Relaxed surfaces of Ti3IrO (I4/mcm)

Miller indices refer to the conventional cell with roughly a = 5.6 Å, c = 8.5 Å. A slab's termination, or an adsorbate's site, needn't be the most stable one. Unless it was free, the lattice is the bulk crystal's, which may come from another functional.

A (100) slab (16 Ir, 16 O and 48 Ti atoms), relaxed in r2SCAN with the first 32 atoms held:
80
Lattice="8.3289 0 0 0 11.3602 0 0 0 25.4578" pbc="T T F"
Ir 2.082 0 11.309
Ir 6.247 0 11.309
O 0 2.84 11.309
Ti 2.082 2.84 11.309
O 4.164 2.84 11.309
Ti 6.247 2.84 11.309
Ir 2.082 5.68 11.309
Ir 6.247 5.68 11.309
O 0 8.52 11.309
Ti 2.082 8.52 11.309
O 4.164 8.52 11.309
Ti 6.247 8.52 11.309
Ti 0 1.119 12.428
Ti 4.164 4.561 12.428
Ti 0 6.799 12.428
Ti 4.164 10.241 12.428
Ti 4.164 1.721 13.03
Ti 0 3.959 13.03
Ti 4.164 7.401 13.03
Ti 0 9.639 13.03
O 0 0 14.149
Ti 2.082 0 14.149
O 4.164 0 14.149
Ti 6.247 0 14.149
Ir 2.082 2.84 14.149
Ir 6.247 2.84 14.149
O 0 5.68 14.149
Ti 2.082 5.68 14.149
O 4.164 5.68 14.149
Ti 6.247 5.68 14.149
Ir 2.082 8.52 14.149
Ir 6.247 8.52 14.149
Ti 4.164 1.902 7.552
Ti 0 3.777 7.552
Ti 4.164 7.582 7.552
Ti 0 9.457 7.552
O 4.164 0.107 8.404
O 0 5.572 8.403
O 4.164 5.787 8.404
O 0 11.252 8.403
Ti 2.082 0 8.633
Ti 6.247 0 8.633
Ir 2.082 2.84 8.644
Ir 6.247 2.84 8.644
Ti 2.082 5.68 8.633
Ti 6.247 5.68 8.633
Ir 2.082 8.52 8.644
Ir 6.247 8.52 8.644
Ti 0 1.615 9.54
Ti 4.164 4.064 9.54
Ti 0 7.296 9.54
Ti 4.164 9.744 9.54
Ti 4.164 1.171 10.215
Ti 0 4.508 10.215
Ti 4.164 6.852 10.215
Ti 0 10.188 10.215
Ti 0 1.669 15.243
Ti 4.164 4.012 15.243
Ti 0 7.349 15.243
Ti 4.164 9.692 15.243
Ti 4.164 1.225 15.917
Ti 0 4.456 15.918
Ti 4.164 6.905 15.917
Ti 0 10.136 15.918
Ir 2.082 0 16.814
Ir 6.247 0 16.814
Ti 2.082 2.84 16.825
Ti 6.246 2.84 16.825
Ir 2.082 5.68 16.814
Ir 6.247 5.68 16.814
Ti 2.082 8.521 16.825
Ti 6.246 8.521 16.825
O 0 2.733 17.054
O 4.164 2.948 17.055
O 0 8.413 17.054
O 4.164 8.628 17.055
Ti 0 0.938 17.906
Ti 4.164 4.743 17.906
Ti 0 6.618 17.906
Ti 4.164 10.423 17.906

A (112) slab (8 Ir, 8 O and 24 Ti atoms, net moment 1.6 μB), relaxed in r2SCAN with the first 16 atoms held:
40
Lattice="5.7857 0 0 0 8.0329 0 0 0 26.2638" pbc="T T F"
Ti 0.714 2.008 11.38
O 0.419 0 11.686
Ir 3.311 2.008 11.686
O 0.419 4.016 11.686
Ir 3.311 6.025 11.686
Ti 0.123 6.025 11.993
Ti 1.917 0 13.132
Ti 4.81 0.426 13.132
Ti 4.81 3.59 13.132
Ti 1.917 4.016 13.132
Ti 3.712 6.025 14.271
O 3.416 0 14.577
Ir 0.523 2.008 14.577
O 3.416 4.016 14.577
Ir 0.523 6.025 14.577
Ti 3.12 2.008 14.884
Ti 5.205 3.952 7.809
Ti 1.216 8.003 7.803
Ti 3.349 6.026 8.642
O 3.115 0.011 8.67
O 3.34 3.976 8.667
Ir 0.357 2.01 8.98
Ti 3.095 1.996 9.023
Ir 0.27 6.02 8.984
Ti 4.77 0.01 10.064
Ti 1.769 4.3 10.059
Ti 1.91 7.681 10.33
Ti 4.59 4.071 10.385
Ti 1.925 4.368 15.934
Ti 5.03 7.978 15.879
Ti 4.851 4.006 16.2
Ti 2.065 7.749 16.205
Ti 0.74 2.021 17.241
Ir 3.477 2.006 17.283
Ir 3.564 6.029 17.28
O 0.495 0.04 17.597
O 0.72 4.005 17.594
Ti 0.486 6.023 17.622
Ti 4.415 0.064 18.454
Ti 2.619 4.047 18.461

A (103) slab (20 Ir, 20 O and 60 Ti atoms, net moment 0.1 μB), relaxed in r2SCAN with the first 38 atoms held:
100
Lattice="9.8996 0 0 -3.2591 10.8827 0 0 0 27.1714" pbc="T T F"
Ti 8.495 4.341 11.583
Ti 6.865 9.782 11.583
Ir 4.705 1.409 11.715
Ti 3.89 4.13 11.715
Ir 3.076 6.85 11.715
Ti 2.261 9.571 11.715
Ti -0.072 1.775 11.847
Ti -1.701 7.217 11.847
O 1.385 0.415 12.339
O -0.245 5.856 12.339
Ti 1.212 4.496 12.83
Ti -0.417 9.937 12.83
Ti 7.149 2.141 12.962
Ir 6.335 4.862 12.962
Ti 5.52 7.582 12.962
Ir 4.705 10.303 12.962
Ti 2.545 1.93 13.094
Ti 0.916 7.372 13.094
O 3.014 3.867 13.586
O 1.385 9.309 13.586
Ti 5.113 0.363 14.077
Ti 3.484 5.805 14.077
Ti 0.509 0.152 14.209
Ir -0.306 2.873 14.209
Ti -1.121 5.594 14.209
Ir -1.935 8.314 14.209
Ti 4.817 3.239 14.342
Ti 3.187 8.681 14.342
O 6.274 1.879 14.833
O 4.644 7.32 14.833
Ti 7.73 0.518 15.324
Ti 6.101 5.96 15.324
Ir 2.953 0.884 15.456
Ti 2.139 3.605 15.456
Ir 1.324 6.326 15.456
Ti 0.509 9.046 15.456
Ti 7.434 3.394 15.589
Ti 5.804 8.836 15.589
O -1.598 8.364 7.511
Ti 6.007 4.782 8.099
Ti 4.375 10.274 8.119
Ti 1.152 1.688 8.207
Ir 6.385 1.981 8.211
Ti -0.398 7.109 8.235
Ir 4.749 7.43 8.225
Ti 0.814 4.428 8.398
Ti -0.959 9.954 8.365
O 3.077 0.965 8.509
O 1.48 6.4 8.511
Ti 6.94 8.071 8.93
Ti 8.6 2.712 9.048
Ti 3.625 2.875 9.019
Ti 2.026 8.299 9.077
Ti 4.882 0.32 9.254
Ir 8.146 5.363 9.323
Ti 3.272 5.732 9.255
Ir 6.513 10.807 9.346
O 4.757 4.427 9.784
O 3.119 9.889 9.787
Ti 6.162 3.059 10.387
Ti 4.532 8.526 10.414
Ir -0.119 8.838 10.45
Ir 1.528 3.378 10.512
Ti 7.497 0.484 10.644
Ti 2.401 0.772 10.575
Ti 5.875 5.92 10.64
Ti 0.805 6.15 10.582
O 6.405 7.86 11.026
O 8.024 2.412 11.068
O 7.894 5.316 16.146
O 6.275 10.764 16.104
Ti 0.161 1.81 16.528
Ti -1.475 7.256 16.532
Ti 5.258 1.522 16.597
Ti 3.595 7.026 16.589
Ir 4.518 4.338 16.722
Ir 2.871 9.798 16.66
Ti -0.133 4.65 16.757
Ti -1.762 10.118 16.785
O 1.281 3.288 17.384
O -0.357 8.749 17.387
Ir 7.786 2.369 17.826
Ir 6.153 7.813 17.848
Ti 2.777 1.974 17.917
Ti 1.127 7.444 17.917
Ti 2.373 4.877 18.094
Ti 5.699 10.464 18.123
Ti 7.359 5.105 18.242
Ti 0.775 10.301 18.152
O 4.582 1.328 18.662
O 2.919 6.776 18.66
Ti 5.358 3.222 18.806
Ti 3.585 8.748 18.773
Ir -0.349 5.746 18.946
Ti 4.797 6.068 18.937
Ir 1.274 0.312 18.96
Ti 6.507 0.606 18.964
Ti 0.024 2.903 19.052
Ti -1.608 8.394 19.072
O 5.998 4.812 19.66

A (211) slab (20 Ir, 20 O and 60 Ti atoms), relaxed in r2SCAN with the first 36 atoms held:
100
Lattice="9.8996 0 0 3.0145 11.1718 0 0 0 26.2412" pbc="T T F"
Ti 2.505 0.66 10.995
Ir 8.209 3.453 10.995
Ti 4.013 6.245 10.995
Ir 9.716 9.038 10.995
O 4.889 4.457 11.602
O 6.396 10.043 11.602
Ti 5.765 2.668 12.209
Ir 1.568 5.461 12.209
Ti 7.272 8.254 12.209
Ir 3.076 11.047 12.209
Ti 1.16 2.881 12.338
Ti 2.668 8.467 12.338
Ti 6.345 5.508 12.596
Ti 7.853 11.094 12.596
O 6.64 0.879 12.817
O 8.148 6.465 12.817
Ti 8.443 1.837 13.038
Ti 9.95 7.423 13.038
Ti 3.728 4.464 13.295
Ti 5.235 10.05 13.295
Ir 3.32 1.884 13.424
Ti 9.024 4.677 13.424
Ir 4.827 7.47 13.424
Ti 10.531 10.263 13.424
O 9.9 2.888 14.032
O 11.407 8.474 14.032
Ti 0.876 1.099 14.639
Ir 6.579 3.892 14.639
Ti 2.383 6.685 14.639
Ir 8.087 9.478 14.639
Ti 6.171 1.312 14.768
Ti 7.679 6.898 14.768
Ti 1.457 3.939 15.026
Ti 2.964 9.525 15.026
O 3.259 4.896 15.247
O 4.766 10.482 15.247
Ti 9.541 0.187 7.495
Ti 11.048 5.773 7.495
Ir 9.809 3.045 7.736
Ir 11.316 8.63 7.736
Ti 4.012 0.3 7.795
Ti 4.669 3.093 7.828
O 6.489 4.027 7.811
Ti 5.519 5.886 7.795
Ti 6.176 8.679 7.828
O 7.996 9.613 7.811
Ti 8.281 4.919 8.228
Ti 9.788 10.505 8.228
Ti 2.057 2.182 8.323
Ti 3.564 7.767 8.323
Ti 7.432 2.253 8.471
Ti 8.939 7.839 8.471
Ir 3.204 5.053 8.661
Ir 4.712 10.639 8.661
O 8.261 0.452 9.122
O 9.768 6.038 9.122
Ir 4.954 1.5 9.767
Ir 6.461 7.086 9.767
Ti 6.077 4.332 9.935
Ti 10.639 4.297 9.895
Ti 7.584 9.918 9.935
Ti 12.147 9.883 9.895
Ti 9.716 1.541 10.102
Ti 11.223 7.127 10.102
O 1.627 2.457 10.372
O 3.134 8.043 10.372
Ti 3.424 3.385 10.644
Ti 4.931 8.971 10.644
Ti 7.114 0.479 10.846
Ti 8.622 6.065 10.846
Ti 3.567 0.239 15.519
Ti 5.074 5.825 15.519
Ti 8.695 2.983 15.679
Ti 4.155 3.06 15.738
Ti 5.663 8.646 15.738
Ti 10.202 8.569 15.679
Ir 8.292 0.26 15.874
Ir 9.799 5.846 15.874
O 5.033 1.314 16.492
O 6.541 6.9 16.492
Ir 1.684 2.27 16.944
Ir 3.191 7.856 16.944
Ti 7.394 5.086 17.103
Ti 8.901 10.672 17.103
Ti 6.52 2.415 17.394
Ti 2.864 5.14 17.362
Ti 8.028 8.001 17.394
Ti 4.371 10.726 17.362
O 8.31 3.282 17.783
O 9.817 8.868 17.783
Ti 9.278 1.437 17.914
Ti 10.109 4.207 17.852
Ir 5.012 4.338 17.891
Ti 10.785 7.023 17.914
Ti 11.617 9.793 17.852
Ir 6.519 9.924 17.891
Ti 3.764 1.549 18.115
Ti 5.271 7.135 18.115
O 11.318 5.382 18.721
O 12.825 10.968 18.721

A (101) slab (12 Ir, 12 O and 36 Ti atoms), relaxed in r2SCAN with the first 20 atoms held:
60
Lattice="5.7857 0 0 -0.2093 9.8973 0 0 0 27.8538" pbc="T T F"
O 3.207 1.453 12.043
O 0.209 6.402 12.043
Ti 1.813 0.263 12.967
Ti 4.601 5.212 12.967
Ti 4.705 0.609 13.216
Ir 0.314 3.083 13.216
Ti 1.708 5.557 13.216
Ir 3.102 8.032 13.216
Ti 2.911 2.904 13.465
Ti -0.086 7.853 13.465
O 3.207 4.713 14.389
O 0.209 9.662 14.389
Ti 0.714 1.573 15.313
Ti 3.502 6.522 15.313
Ir 3.311 1.394 15.562
Ti 4.705 3.868 15.562
Ir 0.314 6.343 15.562
Ti 1.708 8.817 15.562
Ti 1.813 4.214 15.811
Ti 4.601 9.163 15.811
O 3.006 4.77 7.526
O 0.009 9.719 7.526
Ti 1.704 3.612 8.316
Ti 4.492 8.561 8.316
Ti 4.587 4.229 8.484
Ti 1.59 9.177 8.484
Ti 5.619 1.396 8.555
Ti 2.622 6.345 8.555
Ir 3.086 1.546 8.837
Ir 0.088 6.494 8.837
O 0.211 3.149 9.672
O 2.999 8.098 9.672
Ti 0.578 4.893 10.673
Ti 3.367 9.842 10.673
Ti 1.622 2.17 10.863
Ir 3.144 4.8 10.872
Ti 4.41 7.119 10.863
Ir 0.146 9.748 10.872
Ti 4.56 2.663 11.05
Ti 1.563 7.612 11.05
O 0.422 3.024 16.737
O 3.21 7.973 16.737
Ti 4.804 1.842 17.667
Ti 1.806 6.791 17.667
Ti 1.919 2.203 17.939
Ir 3.309 4.627 17.923
Ti 4.708 7.151 17.939
Ir 0.311 9.575 17.923
Ti 0.114 4.512 18.137
Ti 2.902 9.461 18.137
O 3.423 1.332 19.12
O 0.425 6.281 19.12
Ir 0.593 2.94 20.03
Ti 3.829 3.172 20.029
Ir 3.382 7.889 20.03
Ti 0.832 8.121 20.029
Ti 4.971 0.314 20.144
Ti 1.973 5.263 20.144
Ti 1.976 0.883 20.524
Ti 4.765 5.832 20.524

A (312) slab (16 Ir, 16 O and 48 Ti atoms, net moment 1.5 μB), relaxed in r2SCAN with the first 28 atoms held:
80
Lattice="5.7857 0 0 -0.4185 14.0801 0 0 0 27.8946" pbc="T T F"
Ti 1.185 13.053 11.823
Ti 3.293 1.315 12.123
Ir 0.105 1.063 12.298
O 0 4.583 12.298
Ir -0.105 8.103 12.298
O -0.209 11.623 12.298
Ti 2.493 7.851 12.473
Ti 4.182 10.193 12.773
Ti 1.499 3.396 13.123
Ti 1.289 10.436 13.123
Ti 4.392 3.639 13.472
Ti 0.296 5.98 13.772
O 2.997 2.209 13.947
Ir 2.893 5.729 13.947
O 2.788 9.249 13.947
Ir 2.684 12.769 13.947
Ti 5.281 12.517 14.122
Ti 1.603 0.778 14.422
Ti 4.496 1.021 14.772
Ti 4.287 8.061 14.772
Ti 1.394 8.304 15.122
Ti 3.084 10.646 15.422
Ir 0.105 3.354 15.597
O 0 6.874 15.597
Ir -0.105 10.394 15.597
O -0.209 13.914 15.597
Ti 2.702 3.102 15.772
Ti 4.392 5.444 16.071
O 2.781 4.489 7.55
Ti 5.488 7.836 7.622
Ir 2.751 8.418 7.726
Ti 1.166 10.391 7.835
Ti 4.072 10.592 8.294
Ti 4.235 3.72 8.513
Ti 1.346 3.761 8.566
Ti 2.891 6.194 8.579
O -0.058 2.323 8.877
O -0.182 9.348 9.006
Ir -0.159 5.85 9.111
Ti 2.208 12.586 9.136
Ir 5.381 12.78 9.209
Ti 4.404 0.873 9.464
Ti 1.369 1.078 9.818
Ti 1.348 8.266 9.907
Ti 4.222 8.353 10.166
Ti 0.077 10.718 10.493
Ir 2.828 3.407 10.627
O 2.789 6.944 10.594
O 2.549 14.029 10.618
Ir 2.704 10.548 10.681
Ti 5.57 3.116 10.874
Ti 1.391 5.545 11.118
Ti 4.242 5.67 11.368
Ti 4.07 12.844 11.446
Ti 1.522 5.68 16.442
Ti 1.309 12.8 16.514
Ti 4.172 12.955 16.734
Ti 0.402 1.289 17.04
Ir 2.863 7.94 17.228
Ir 3.154 0.973 17.263
O 3.02 4.475 17.266
O 2.793 11.545 17.266
Ti 5.487 7.794 17.414
Ti 1.421 10.103 17.75
Ti 4.313 10.303 17.963
Ti 4.587 3.325 18.079
Ti 1.555 3.557 18.401
Ir 0.162 5.708 18.628
Ir -0.061 12.664 18.798
Ti 3.317 5.836 18.855
O -0.001 9.174 18.913
O 0.248 2.126 19.048
Ti 2.688 12.354 19.221
Ti 4.63 0.65 19.279
Ti 1.754 0.712 19.312
Ti 1.487 7.918 19.715
Ti 4.379 8.19 20.031
Ir 2.85 10.171 20.136
Ti 0.128 10.716 20.306
O 3.003 6.921 20.407

A (312) slab (16 Ir, 16 O and 48 Ti atoms, net moment 2 μB), relaxed in r2SCAN with the first 32 atoms held:
80
Lattice="5.7857 0 0 -0.4185 14.0801 0 0 0 28.7193" pbc="T T F"
Ti 5.49 3.185 11.648
Ti 1.394 5.527 11.948
Ti 4.287 5.77 12.298
Ti 4.078 12.81 12.298
Ti 1.185 13.053 12.648
Ti 3.293 1.315 12.948
Ir 0.105 1.063 13.123
O 0 4.583 13.123
Ir -0.105 8.103 13.123
O -0.209 11.623 13.123
Ti 2.493 7.851 13.298
Ti 4.182 10.193 13.597
Ti 1.499 3.396 13.947
Ti 1.289 10.436 13.947
Ti 4.392 3.639 14.297
Ti 0.296 5.98 14.597
O 2.997 2.209 14.772
Ir 2.893 5.729 14.772
O 2.788 9.249 14.772
Ir 2.684 12.769 14.772
Ti 5.281 12.517 14.947
Ti 1.603 0.778 15.247
Ti 4.496 1.021 15.597
Ti 4.287 8.061 15.597
Ti 1.394 8.304 15.946
Ti 3.084 10.646 16.246
Ir 0.105 3.354 16.421
O 0 6.874 16.421
Ir -0.105 10.394 16.421
O -0.209 13.914 16.421
Ti 2.702 3.102 16.596
Ti 4.392 5.444 16.896
Ti 1.032 13.065 7.797
Ti 3.966 13.251 7.806
Ti 0.244 1.468 7.952
O 2.608 11.71 8.031
Ir 2.815 1.164 8.401
Ti 5.487 7.765 8.396
Ir 2.733 8.278 8.559
Ti 1.296 10.29 8.724
Ti 4.097 10.5 8.91
Ti 4.113 3.449 9.064
Ti 1.344 3.796 9.35
Ti 3.021 6.066 9.552
O -0.023 2.319 9.813
O -0.194 9.319 9.776
Ir -0.374 12.858 9.831
Ir -0.154 5.827 9.909
Ti 2.407 12.546 10.045
Ti 4.391 0.902 10.337
Ti 1.467 1.057 10.594
Ti 1.256 8.182 10.752
Ti 4.144 8.397 10.925
Ti 0.063 10.726 11.277
Ir 2.857 3.434 11.464
O 2.781 6.942 11.461
Ir 2.693 10.479 11.506
O 2.57 14.007 11.483
Ti 1.495 5.634 17.163
Ti 1.24 12.671 17.288
Ti 4.117 12.989 17.536
Ti 0.441 1.272 17.847
Ir 2.968 7.984 17.939
Ir 3.146 1.029 18.112
O 2.989 4.506 18.086
O 2.813 11.516 18.079
Ti 5.534 7.735 18.376
Ti 1.542 9.984 18.703
Ti 4.511 3.327 18.917
Ti 4.496 10.465 18.913
Ti 1.534 3.528 19.176
Ir 0.02 5.536 19.34
Ir -0.044 12.778 19.444
Ti 3.124 6.029 19.473
O 0.023 9.219 19.555
O 0.206 2.122 19.827
Ti 2.531 12.427 19.908
Ti 4.644 0.633 20.169
Ti 1.764 0.796 20.244
O 2.77 13.956 21.151

A (001) slab (12 Ir, 12 O and 36 Ti atoms), relaxed in r2SCAN with the first 20 atoms held:
60
Lattice="8.0329 0 0 0 8.0329 0 0 0 25.1111" pbc="T T F"
O 0 0 11.514
O 4.016 0 11.514
Ti 2.008 0.426 11.514
Ti 4.442 2.008 11.514
Ti 7.607 2.008 11.514
Ti 2.008 3.59 11.514
O 0 4.016 11.514
O 4.016 4.016 11.514
Ti 6.025 4.442 11.514
Ti 0.426 6.025 11.514
Ti 3.59 6.025 11.514
Ti 6.025 7.607 11.514
Ti 0 0 13.597
Ti 4.016 0 13.597
Ir 2.008 2.008 13.597
Ir 6.025 2.008 13.597
Ti 0 4.016 13.597
Ti 4.016 4.016 13.597
Ir 2.008 6.025 13.597
Ir 6.025 6.025 13.597
O 0 0 7.239
O 4.016 0 7.239
O 0 4.016 7.239
O 4.016 4.016 7.239
Ti 6.025 0.427 7.437
Ti 0.426 2.008 7.438
Ti 3.59 2.008 7.438
Ti 6.025 3.59 7.437
Ti 2.008 4.443 7.437
Ti 4.443 6.025 7.438
Ti 7.606 6.025 7.438
Ti 2.008 7.606 7.437
Ti 0 0 9.426
Ti 4.016 0 9.426
Ir 2.008 2.008 9.408
Ir 6.025 2.008 9.405
Ti 0 4.016 9.426
Ti 4.016 4.016 9.426
Ir 2.008 6.025 9.405
Ir 6.025 6.025 9.408
O 0 0 15.709
O 4.016 0 15.709
Ti 6.025 0.409 15.708
Ti 0.417 2.008 15.722
Ti 3.6 2.008 15.722
Ti 6.025 3.607 15.708
O 0 4.016 15.709
O 4.016 4.016 15.709
Ti 2.008 4.425 15.708
Ti 4.433 6.025 15.722
Ti 7.616 6.025 15.722
Ti 2.008 7.624 15.708
Ir 2.008 2.008 17.546
Ir 6.025 2.008 17.531
Ir 2.008 6.025 17.531
Ir 6.025 6.025 17.546
Ti 0 0 17.862
Ti 4.016 0 17.862
Ti 0 4.016 17.862
Ti 4.016 4.016 17.862

A (332) slab (20 Ir, 20 O and 60 Ti atoms, net moment 1.6 μB), relaxed in r2SCAN with the first 36 atoms held:
100
Lattice="8.0329 0 0 0 13.123 0 0 0 27.4457" pbc="T T F"
Ti 6.025 10.518 11.579
Ti 4.442 1.844 11.811
Ti 7.607 1.844 11.811
Ti 0 8.405 11.811
Ti 4.016 8.405 11.811
Ti 6.025 6.293 12.043
O 0 6.423 12.448
O 4.016 6.423 12.448
Ir 2.008 12.985 12.448
Ir 6.025 12.985 12.448
Ti 2.008 6.553 12.854
Ti 0 4.441 13.086
Ti 4.016 4.441 13.086
Ti 0.426 11.002 13.086
Ti 3.59 11.002 13.086
Ti 2.008 2.328 13.317
O 0 2.459 13.723
O 4.016 2.459 13.723
Ir 2.008 9.02 13.723
Ir 6.025 9.02 13.723
Ti 6.025 2.589 14.128
Ti 0 0.476 14.36
Ti 4.016 0.476 14.36
Ti 4.442 7.038 14.36
Ti 7.607 7.038 14.36
Ti 6.025 11.487 14.592
Ir 2.008 5.055 14.997
Ir 6.025 5.055 14.997
O 0 11.617 14.997
O 4.016 11.617 14.997
Ti 2.008 11.747 15.403
Ti 0.426 3.073 15.635
Ti 3.59 3.073 15.635
Ti 0 9.635 15.635
Ti 4.016 9.635 15.635
Ti 2.008 7.522 15.866
O 0.195 8.989 7.464
O 3.821 8.989 7.464
Ir 2.008 2.302 7.763
Ti 2.008 9.477 7.814
Ti 0.305 0.314 8.048
Ti 3.711 0.314 8.048
Ti 2.008 4.994 8.327
Ti 0.018 7.308 8.359
Ti 3.998 7.308 8.359
O 4.073 5.194 8.547
O 7.976 5.194 8.547
Ir 2.008 11.774 8.888
Ir 6.025 11.935 8.952
Ti 6.025 5.244 9.051
Ti 4.514 9.947 9.078
Ti 7.536 9.947 9.078
Ti 0.13 3.215 9.214
Ti 3.886 3.215 9.214
Ti 6.025 1.252 9.588
O 0.002 1.238 9.891
O 4.015 1.238 9.891
Ir 2.008 7.764 9.853
Ir 6.025 7.768 9.882
Ti 2.008 1.316 10.244
Ti 0.387 5.7 10.585
Ti 3.629 5.7 10.585
Ti 4.042 12.403 10.645
Ti 8.007 12.403 10.645
Ti 2.008 10.179 10.794
Ir 6.025 3.854 11.118
O 4.025 10.383 11.125
O 8.025 10.383 11.125
Ir 2.008 3.795 11.181
Ir 2.008 1.064 16.325
Ir 6.025 1.149 16.287
O 0.009 7.654 16.292
O 4.007 7.654 16.292
Ti 6.025 7.826 16.612
Ti 0.045 5.638 16.796
Ti 3.971 5.638 16.796
Ti 4.382 12.359 16.863
Ti 7.667 12.359 16.863
Ti 6.025 3.638 17.21
O 0.001 3.694 17.568
O 4.015 3.694 17.568
Ir 2.008 10.246 17.58
Ir 6.025 10.199 17.611
Ti 2.008 3.68 17.864
Ti 4.177 1.733 18.258
Ti 7.872 1.733 18.258
Ti 0.451 8.099 18.311
Ti 3.565 8.099 18.311
Ti 2.008 12.882 18.409
Ir 2.008 6.075 18.542
Ir 6.025 6.273 18.573
O 0.052 12.893 18.921
O 3.965 12.893 18.921
Ti 4.053 10.784 18.975
Ti 7.996 10.784 18.975
Ti 6.025 13.074 19.137
Ti 4.318 4.645 19.421
Ti 7.731 4.645 19.421
Ti 6.025 8.584 19.558
Ir 6.025 2.661 19.721

A (103) slab (20 Ir, 20 O and 60 Ti atoms), relaxed in r2SCAN with the first 40 atoms held:
100
Lattice="9.8996 0 0 -3.2591 10.8827 0 0 0 26.6801" pbc="T T F"
O 6.518 4.917 11.091
O 4.889 10.358 11.091
Ti 8.617 1.413 11.583
Ti 6.987 6.854 11.583
Ti 4.013 1.202 11.715
Ir 3.198 3.922 11.715
Ti 2.383 6.643 11.715
Ir 1.568 9.364 11.715
Ti 8.321 4.289 11.847
Ti 6.691 9.73 11.847
O -0.122 2.928 12.339
O -1.752 8.369 12.339
Ti 1.334 1.568 12.83
Ti -0.295 7.009 12.83
Ir 6.457 1.934 12.962
Ti 5.642 4.654 12.962
Ir 4.827 7.375 12.962
Ti 4.013 10.096 12.962
Ti 1.038 4.443 13.094
Ti -0.591 9.885 13.094
O 3.137 0.939 13.586
O 1.507 6.381 13.586
Ti 3.606 2.877 14.077
Ti 1.976 8.318 14.077
Ti 8.901 2.666 14.209
Ir 8.087 5.386 14.209
Ti 7.272 8.107 14.209
Ir 6.457 10.828 14.209
Ti 4.939 0.311 14.342
Ti 3.31 5.753 14.342
O 4.766 4.392 14.833
O 3.137 9.833 14.833
Ti 6.223 3.032 15.324
Ti 4.594 8.473 15.324
Ti 2.261 0.677 15.456
Ir 1.446 3.398 15.456
Ti 0.631 6.118 15.456
Ir -0.183 8.839 15.456
Ti 7.556 0.466 15.589
Ti 5.927 5.908 15.589
O -1.513 5.426 7.527
O -3.142 10.868 7.527
Ti 6.11 1.834 8.125
Ti 4.48 7.275 8.125
Ti -0.296 4.221 8.297
Ir 4.845 4.467 8.256
Ti -1.925 9.662 8.297
Ir 3.215 9.908 8.256
Ti 0.749 1.575 8.375
Ti -0.881 7.016 8.375
O 1.57 3.435 8.529
O -0.059 8.877 8.529
Ti 7.031 5.138 8.954
Ti 5.402 10.579 8.954
Ti 2.178 5.329 9.064
Ti 0.549 10.77 9.064
Ti 3.363 2.753 9.25
Ti 1.733 8.195 9.25
Ir 8.237 2.435 9.352
Ir 6.607 7.876 9.352
O 4.873 1.493 9.798
O 3.244 6.934 9.798
Ti 6.284 0.157 10.443
Ti 4.654 5.599 10.443
Ir 1.618 0.476 10.467
Ir -0.012 5.917 10.467
Ti 5.975 2.998 10.648
Ti 0.943 3.263 10.613
Ti 4.346 8.439 10.648
Ti -0.686 8.705 10.613
O 8.021 2.396 16.105
O 6.392 7.837 16.105
Ti 8.551 4.332 16.528
Ti 6.921 9.773 16.528
Ti 3.769 4.083 16.634
Ti 2.14 9.524 16.634
Ir 4.614 1.442 16.672
Ir 2.985 6.883 16.672
Ti -0.019 1.743 16.792
Ti -1.648 7.184 16.792
O 1.396 0.363 17.395
O -0.234 5.804 17.395
Ti 1.246 4.466 17.924
Ir 6.273 4.889 17.856
Ti -0.383 9.907 17.924
Ir 4.643 10.331 17.856
Ti 2.524 1.915 18.133
Ti 7.411 2.115 18.113
Ti 0.895 7.356 18.133
Ti 5.781 7.556 18.113
O 3.046 3.815 18.679
O 1.416 9.257 18.679
Ti 5.31 0.385 18.771
Ti 3.68 5.826 18.771
Ir -0.261 2.804 18.963
Ti 4.969 3.169 18.997
Ir -1.891 8.245 18.963
Ti 3.34 8.61 18.997
Ti -1.493 5.411 19.073
Ti -3.123 10.852 19.073

A (101) slab (12 Ir, 12 O and 36 Ti atoms, net moment 2.8 μB), relaxed in r2SCAN with the first 22 atoms held:
60
Lattice="5.7857 0 0 -0.2093 9.8973 0 0 0 28.7781" pbc="T T F"
O 2.997 4.831 12.043
O 0 9.779 12.043
Ti 1.603 3.641 12.967
Ti 4.392 8.589 12.967
Ir 3.102 1.512 13.216
Ti 4.496 3.986 13.216
Ir 0.105 6.461 13.216
Ti 1.499 8.935 13.216
Ti 5.699 1.333 13.465
Ti 2.702 6.282 13.465
O 0.209 3.142 14.389
O 2.997 8.091 14.389
Ti 3.502 0.002 15.313
Ti 0.505 4.951 15.313
Ti 1.708 2.297 15.562
Ir 3.102 4.772 15.562
Ti 4.496 7.246 15.562
Ir 0.105 9.72 15.562
Ti 4.601 2.643 15.811
Ti 1.603 7.592 15.811
O 3.207 1.453 16.735
O 0.209 6.402 16.735
O 2.792 8.122 7.53
Ti 4.442 2.023 8.253
Ti 1.479 6.948 8.285
Ti 4.394 7.609 8.465
Ti 2.423 9.66 8.631
Ti 1.438 2.586 8.675
Ti 5.359 4.72 8.703
Ir 0.086 0.019 8.779
Ir 2.817 4.861 8.788
O 2.997 1.57 9.668
O -0.016 6.526 9.666
Ti 3.329 3.334 10.656
Ti 0.345 8.278 10.654
Ti 4.494 0.675 10.834
Ir 0.124 3.217 10.866
Ti 1.417 5.587 10.874
Ir 2.912 8.2 10.866
Ti 1.632 1.045 11.117
Ti 4.33 6.062 11.063
Ti 1.784 0.291 17.661
Ti 4.662 5.17 17.715
Ti 4.707 0.66 17.944
Ir 0.295 3.033 17.912
Ti 1.789 5.645 17.904
Ir 3.082 8.015 17.912
Ti 2.862 2.955 18.124
Ti -0.122 7.899 18.122
O 3.223 4.706 19.112
O 0.209 9.663 19.11
Ir 3.33 1.316 19.999
Ir 0.39 6.372 19.99
Ti 0.784 1.572 20.147
Ti 3.633 6.513 20.075
Ti 1.769 8.647 20.103
Ti 4.599 3.624 20.314
Ti 1.728 4.285 20.493
Ti 4.551 9.209 20.525
O 0.415 3.11 21.248
